Relaxed surfaces of GaMg3Zn8Te12 (P1)

Miller indices refer to the conventional cell with roughly a = 11.5 Å, b = 11.5 Å, c = 14.4 Å, alpha = 120.3°, beta = 120.5°, gamma = 69.5°. A slab's termination, or an adsorbate's site, needn't be the most stable one. Unless it was free, the lattice is the bulk crystal's, which may come from another functional.

A (1-10) slab (4 Ga, 12 Mg, 48 Te and 32 Zn atoms), relaxed in r2SCAN with the first 32 atoms held:
96
Lattice="14.5519 0 0 -2.7275 15.0221 0 0 0 25.5535" pbc="T T F"
Te 0.593 1.493 11.598
Zn 3.21 1.962 11.567
Te 7.269 5.215 11.573
Zn 9.906 5.605 11.601
Te 5.893 12.751 11.623
Zn 13.796 3.774 11.685
Zn 5.888 7.53 11.72
Te -0.737 8.888 11.664
Zn 1.943 9.356 11.665
Te 9.829 10.85 11.728
Zn 12.437 11.238 11.746
Te 11.184 3.306 11.785
Te 3.259 7.071 11.758
Zn 8.533 13.221 11.768
Te 1.867 14.645 11.789
Zn 4.492 14.978 11.757
Te 3.795 3.357 13.772
Te 10.544 7.069 13.789
Ga 13.16 7.495 13.85
Te 2.544 10.784 13.791
Te 9.363 14.639 13.765
Ga 1.807 0.362 13.907
Te 7.939 1.351 13.903
Zn 10.591 1.716 13.884
Mg 6.54 3.776 13.851
Te -0.095 5.168 13.917
Zn 2.571 5.69 13.891
Te 6.656 8.782 13.925
Zn 9.237 9.43 13.859
Mg 5.278 11.216 13.86
Te -1.387 12.564 13.877
Zn 1.222 13.066 13.879
Ga 6.046 7.87 6.685
Te 3.222 7.006 6.933
Te 11.153 3.198 6.977
Te 9.58 10.727 7.003
Te 0.755 1.142 7.115
Te 7.217 5.115 7.072
Te 1.975 14.516 7.128
Te -0.776 8.74 7.185
Te 5.77 12.609 7.279
Mg 13.765 3.347 7.742
Zn 9.676 5.18 7.742
Zn 1.749 8.883 7.758
Mg 12.193 10.88 7.774
Zn 3.182 1.509 7.87
Zn 8.324 12.759 7.907
Ga 4.391 14.652 7.994
Zn 6.606 4 9.283
Mg 2.693 5.79 9.303
Zn 0.028 0.064 9.423
Mg 10.621 1.947 9.372
Te 10.55 6.99 9.449
Zn 13.151 7.483 9.395
Mg 9.063 9.396 9.413
Te 4.035 3.327 9.46
Te 6.371 8.857 9.504
Te 2.573 10.707 9.484
Mg 1.25 13.139 9.518
Te 9.232 14.533 9.521
Te 7.835 1.491 9.608
Te -0.049 5.222 9.593
Zn 5.212 11.192 9.566
Te -1.481 12.71 9.61
Te 11.197 3.243 16.038
Te -0.828 8.902 16.024
Te 9.862 10.785 16.032
Te 1.93 14.51 16.037
Zn 7.269 0.015 16.145
Te 7.18 5.217 16.141
Te 3.295 7.005 16.068
Zn 12.462 11.316 16.086
Te 5.829 12.713 16.131
Mg 8.562 13.298 16.053
Te 0.496 1.552 16.213
Mg 3.243 1.934 16.201
Mg 9.907 5.686 16.236
Zn 5.914 7.547 16.191
Mg 1.94 9.429 16.162
Zn 13.765 3.835 16.265
Zn 10.379 1.45 17.733
Zn 2.428 5.22 17.748
Zn 8.991 9.023 17.717
Zn 4.985 10.887 17.749
Zn 1.041 12.735 17.694
Zn 11.558 14.641 17.712
Zn 6.382 3.362 17.767
Zn 12.94 7.115 17.767
Te -1.482 12.579 18.307
Te 7.853 1.314 18.367
Te -0.092 5.146 18.439
Te 6.484 8.859 18.398
Te 2.508 10.763 18.522
Te 9.108 14.492 18.522
Te 3.927 3.276 18.559
Te 10.491 7.076 18.566

A (001) slab (2 Ga, 6 Mg, 24 Te and 16 Zn atoms), relaxed in r2SCAN with the first 18 atoms held:
48
Lattice="11.608 0 0 4.1135 10.8772 0 0 0 24.7541" pbc="T T F"
Te 6.812 3.361 10.306
Te 13.551 10.856 10.284
Te 4.414 6.973 10.403
Mg 9.316 7.807 11.375
Zn 11.809 4.145 11.519
Zn 2.728 0.436 11.562
Te 9.349 10.549 11.846
Te 2.708 3.165 11.857
Te 11.853 6.764 11.854
Zn 10.102 0.286 12.759
Mg 7.687 3.966 12.859
Zn 5.171 7.604 12.85
Te 5.09 10.224 13.23
Te 10.238 2.931 13.281
Te 7.61 6.705 13.257
Zn 6.041 0.059 14.325
Ga 3.517 3.8 14.315
Zn 12.592 7.398 14.288
Ga 0.901 1.93 6.97
Te 12.838 7.518 7.299
Te 6.385 0.238 7.414
Te 3.414 3.81 7.56
Zn 10.575 8.598 7.762
Zn 12.758 5.102 8.033
Mg 4.025 1.18 8.252
Te 8.523 7.196 8.648
Te 11.011 3.508 9.019
Te 5.86 10.831 9.083
Zn 8.709 4.652 9.178
Zn 6.242 8.299 9.21
Zn 6.971 0.624 10.02
Zn 4.322 4.332 10.04
Mg 13.463 8.144 9.999
Te 12.631 10.041 14.505
Te 3.523 6.461 14.576
Te 5.963 2.776 14.681
Zn 11.119 3.78 15.736
Mg 2.071 0.003 15.823
Zn 8.698 7.332 15.769
Te 1.984 2.822 16.149
Te 11.112 6.359 16.133
Te 8.735 9.916 16.205
Zn 7.402 3.842 16.641
Zn 4.939 7.361 16.642
Mg 9.834 0.115 16.718
Te 7.019 6.193 17.54
Te 9.491 2.678 17.552
Te 4.486 9.65 17.69

A (100) slab (4 Ga, 12 Mg, 48 Te and 32 Zn atoms), relaxed in r2SCAN with the first 54 atoms held:
96
Lattice="11.608 0 0 -4.2205 12.5372 0 0 0 33.885" pbc="T T F"
Te 3.519 7.894 11.529
Zn -2.311 11.406 11.456
Mg 5.156 10.1 12.036
Te -0.724 6.59 12.05
Mg 0.982 8.758 12.283
Te 6.781 5.199 12.396
Zn 8.445 7.329 12.704
Te 2.635 3.878 12.786
Zn 4.258 5.934 13.105
Te 10.089 2.496 13.161
Zn 0.131 4.552 13.491
Te 6.063 0.996 13.643
Zn 7.648 3.089 13.886
Te -2.36 11.947 14.017
Mg 3.444 1.673 14.368
Te 5.217 11.004 14.616
Ga 0.559 1.813 15.001
Te 1.015 9.453 14.977
Te 8.363 8.057 15.248
Zn 2.742 11.498 15.179
Zn -1.493 10.026 15.558
Te 4.31 6.72 15.657
Zn 5.882 8.872 15.913
Te 0.29 5.206 16.103
Zn 1.821 7.351 16.347
Te 7.668 3.813 16.449
Mg 9.337 5.989 16.804
Te 3.429 2.429 17.081
Mg 5.138 4.608 17.298
Te 10.969 1.109 17.482
Te 2.591 12.37 17.711
Zn 0.974 3.196 17.815
Zn 8.496 1.855 18.046
Te -1.512 10.876 18.168
Zn 4.385 0.445 18.532
Te 6.017 9.481 18.539
Zn 7.589 11.586 18.923
Te 1.729 8.097 18.971
Mg 3.466 10.291 19.309
Te 9.266 6.822 19.519
Ga -0.703 8.894 19.755
Te 5.143 5.451 19.959
Zn 6.75 7.565 20.195
Te 1.002 4.104 20.281
Te 8.478 2.775 20.548
Zn 2.643 6.145 20.597
Te 4.414 1.227 21.045
Zn -1.438 4.773 21.026
Zn 6.023 3.329 21.377
Te -3.975 12.354 21.449
Mg 1.882 2.023 21.957
Te 3.389 11.051 21.971
Mg 9.316 0.681 22.204
Te -0.713 9.659 22.316
Te 6.619 10.275 6.879
Te 2.535 8.906 7.364
Te -1.555 7.82 7.652
Zn 4.364 10.46 8.109
Te 5.97 6.288 8.219
Zn 7.614 8.325 8.431
Te 1.872 4.937 8.503
Zn 0.296 9.305 8.549
Te 9.189 3.596 8.939
Zn 3.479 6.945 8.939
Mg 7.025 11.598 9.128
Mg -0.664 5.755 9.292
Te 5.203 2.336 9.43
Ga 6.823 4.386 9.776
Te 1.11 1.067 10.139
Zn 2.857 3.283 10.172
Te 4.313 12.122 10.262
Zn 10.188 1.858 10.588
Te 0.16 10.866 10.663
Zn 5.989 0.447 11.012
Te 7.68 9.318 11.069
Zn 0.928 11.765 22.546
Te 6.722 8.385 22.721
Zn -3.195 10.407 23.039
Te 2.68 6.903 23.152
Zn 4.217 9.006 23.476
Te -1.385 5.522 23.579
Mg 7.536 5.948 23.627
Zn 0.297 7.69 23.876
Te 5.663 4.054 23.972
Zn -0.614 3.238 24.503
Te 1.904 2.951 24.645
Zn 6.72 1.917 24.758
Te 9.264 1.368 25.012
Zn 2.386 0.529 25.23
Te 0.802 12.527 25.178
Zn 6.013 11.529 25.592
Te -3.109 10.924 25.669
Mg 1.821 10.098 26
Ga 2.764 6.402 26.128
Te 4.474 9.557 26.098
Te 0.283 7.964 26.466

A (010) slab (4 Ga, 12 Mg, 48 Te and 32 Zn atoms), relaxed in r2SCAN with the first 54 atoms held:
96
Lattice="11.6291 0 0 4.2069 12.5167 0 0 0 34.0116" pbc="T T F"
Zn 3.105 1.82 11.655
Te 9.067 5.332 11.749
Te 4.857 6.729 12.079
Zn 10.635 3.193 12.169
Mg 6.491 4.519 12.416
Te 12.207 8.13 12.531
Mg 2.323 5.942 12.867
Te 8.143 9.465 13.124
Zn 9.715 7.345 13.32
Te 3.953 10.763 13.319
Zn 5.607 8.711 13.651
Te 11.536 12.161 13.753
Zn 13.169 10.116 14.087
Te 3.212 1.171 14.216
Zn 9.074 11.626 14.502
Te 10.841 2.35 14.604
Te 6.414 3.841 15.115
Ga 5.996 11.432 15.203
Mg 8.271 1.768 15.337
Te 2.257 5.209 15.554
Zn 3.948 3.175 15.787
Te 9.765 6.538 15.853
Zn 11.364 4.403 16.08
Te 5.634 7.923 16.22
Zn 7.268 5.875 16.532
Te 13.242 9.379 16.654
Zn 3.194 7.251 16.933
Te 9.021 10.915 17.079
Mg 10.647 8.688 17.415
Te 4.695 12.299 17.652
Mg 6.423 10.122 17.82
Te 8.084 0.96 18.019
Zn 13.95 11.404 18.293
Te 3.918 2.389 18.384
Zn 5.63 0.305 18.709
Te 11.363 3.753 18.696
Te 7.273 5.125 19.148
Zn 1.373 1.72 19.162
Zn 8.942 2.999 19.457
Te 3.223 6.526 19.543
Ga 4.798 4.419 19.87
Te 10.513 7.912 20.085
Mg 12.242 5.771 20.37
Te 6.471 9.284 20.491
Zn 8.042 7.182 20.761
Te 13.899 10.48 20.776
Zn 4.042 8.531 21.154
Te 9.76 11.957 21.196
Zn 11.418 9.92 21.574
Te 1.544 0.916 21.668
Te 8.963 2.313 21.998
Zn 7.319 11.293 22.087
Mg 10.597 0.103 22.334
Te 4.684 3.713 22.45
Te 12.165 2.981 6.966
Te 7.842 4.438 7.458
Te 3.846 5.577 7.941
Mg 9.733 2.734 8.156
Te 11.349 6.979 8.393
Zn 13.018 4.969 8.541
Zn 5.677 4.006 8.743
Te 7.188 8.248 8.682
Zn 8.846 6.287 9.132
Te 14.735 9.577 9.117
Mg 0.937 1.764 9.274
Zn 4.791 7.526 9.461
Te 10.785 10.982 9.462
Ga 12.315 8.886 9.894
Mg 8.314 10.038 10.346
Te 6.493 12.207 10.284
Te 9.826 1.185 10.542
Te 5.584 2.399 10.842
Zn 3.971 11.394 10.756
Zn 7.264 0.304 11.134
Te 1.442 3.862 11.23
Mg 6.415 1.543 22.725
Te 12.214 5.007 23.047
Zn 2.246 2.928 23.248
Te 8.105 6.433 23.317
Zn 9.65 4.336 23.592
Te 3.992 7.651 23.696
Zn 13.068 7.342 23.818
Zn 5.745 5.569 24.022
Te 11.258 9.106 24.164
Mg 4.9 10.046 24.588
Te 7.554 10.422 24.613
Zn 12.173 11.332 24.943
Te 14.693 11.984 25.154
Zn 3.662 0.3 25.368
Te 6.329 0.772 25.488
Zn 11.468 1.819 25.748
Te 2.332 2.4 25.874
Zn 7.314 3.111 26.148
Te 9.804 3.708 26.22
Ga 8.228 6.713 26.324
Te 5.767 5.071 26.58
